Relaxed surfaces of TiAs (P63/mmc)

Miller indices refer to the conventional cell with roughly a = 3.6 Å, c = 6.1 Å. A slab's termination, or an adsorbate's site, needn't be the most stable one. Unless it was free, the lattice is the bulk crystal's, which may come from another functional.

A (10-10) slab (6 As and 6 Ti atoms), relaxed in RPBE:
12
Lattice="3.6981 0 0 0 6.1477 0 0 0 23.2404" pbc="T T F"
As 0 4.611 7.341
Ti 1.849 3.199 8.505
Ti 1.849 6.022 8.505
As 0 1.537 9.429
As 1.849 4.611 10.62
Ti 0 0 11.62
Ti 0 3.074 11.62
As 1.849 1.537 12.62
As 0 4.611 13.811
Ti 1.849 0.126 14.735
Ti 1.849 2.948 14.735
As 0 1.537 15.9

A (10-10) slab with N added as an adsorbate (12 As, 1 N and 12 Ti atoms), relaxed in RPBE with the first 14 atoms held:
25
Lattice="3.6981 6.1477 0 -3.6981 6.1477 0 0 0 23.2404" pbc="T T F"
As 0 4.611 6.091
As 0 10.758 6.091
Ti -1.849 3.199 7.255
Ti 1.849 3.199 7.255
Ti -1.849 6.022 7.255
Ti 1.849 6.022 7.255
As 0 1.537 8.179
As 0 7.685 8.179
As -1.849 4.611 9.37
As 1.849 4.611 9.37
Ti 0 0 10.37
Ti 0 3.074 10.37
Ti 0 6.148 10.37
Ti 0 9.222 10.37
As -1.849 7.664 11.454
As 1.849 7.706 11.454
As 0.026 4.611 12.546
As -0.026 10.758 12.546
Ti 1.849 6.285 13.521
Ti -1.849 9.084 13.521
Ti -1.849 3.201 13.923
Ti -1.849 6.021 13.923
As 0 1.537 14.705
As 0 7.685 14.705
N -1.849 4.611 15.049

A (10-10) slab with N added as an adsorbate (12 As, 1 N and 12 Ti atoms), relaxed in RPBE with the first 14 atoms held:
25
Lattice="3.6981 6.1477 0 -3.6981 6.1477 0 0 0 23.2404" pbc="T T F"
As 0 4.611 6.091
As 0 10.758 6.091
Ti -1.849 3.199 7.255
Ti 1.849 3.199 7.255
Ti -1.849 6.022 7.255
Ti 1.849 6.022 7.255
As 0 1.537 8.179
As 0 7.685 8.179
As -1.849 4.611 9.37
As 1.849 4.611 9.37
Ti 0 0 10.37
Ti 0 3.074 10.37
Ti 0 6.148 10.37
Ti 0 9.222 10.37
As -1.855 7.663 11.382
As 1.855 7.663 11.382
As -0.001 10.765 12.424
As -0.001 4.71 12.716
Ti -1.702 9.157 13.398
Ti 1.7 9.157 13.399
Ti -2.069 6.329 13.655
Ti 2.068 6.328 13.657
As -0.001 7.701 14.643
N 0.001 0.143 14.718
As -0.001 2.086 14.864

A (10-10) slab (12 As and 12 Ti atoms), relaxed in RPBE with the first 14 atoms held:
24
Lattice="3.6981 6.1477 0 -3.6981 6.1477 0 0 0 23.2404" pbc="T T F"
As 0 4.611 6.091
As 0 10.758 6.091
Ti -1.849 3.199 7.255
Ti 1.849 3.199 7.255
Ti -1.849 6.022 7.255
Ti 1.849 6.022 7.255
As 0 1.537 8.179
As 0 7.685 8.179
As -1.849 4.611 9.37
As 1.849 4.611 9.37
Ti 0 0 10.37
Ti 0 3.074 10.37
Ti 0 6.148 10.37
Ti 0 9.222 10.37
As -1.849 7.685 11.371
As 1.849 7.684 11.371
As 0 4.611 12.564
As 0 10.758 12.564
Ti -1.849 6.275 13.487
Ti 1.849 6.273 13.485
Ti -1.849 9.096 13.485
Ti 1.849 9.094 13.487
As 0 1.537 14.652
As 0 7.685 14.652
